Relaxed surfaces of Mg3Se2I2 (R-3m)

Miller indices refer to the conventional cell with roughly a = 4.0 Å, c = 40.7 Å. A slab's termination, or an adsorbate's site, needn't be the most stable one. Unless it was free, the lattice is the bulk crystal's, which may come from another functional.

A (0001) slab (2 I, 3 Mg and 2 Se atoms), relaxed in r2SCAN:
7
Lattice="3.9868 0 0 -1.9934 3.4527 0 0 0 24.0085" pbc="T T F"
I 0 0 7.16
Mg 0 2.302 8.892
Se 1.993 1.151 10.448
Mg 0 0 12.004
Se 0 2.302 13.56
Mg 1.993 1.151 15.116
I 0 0 16.848
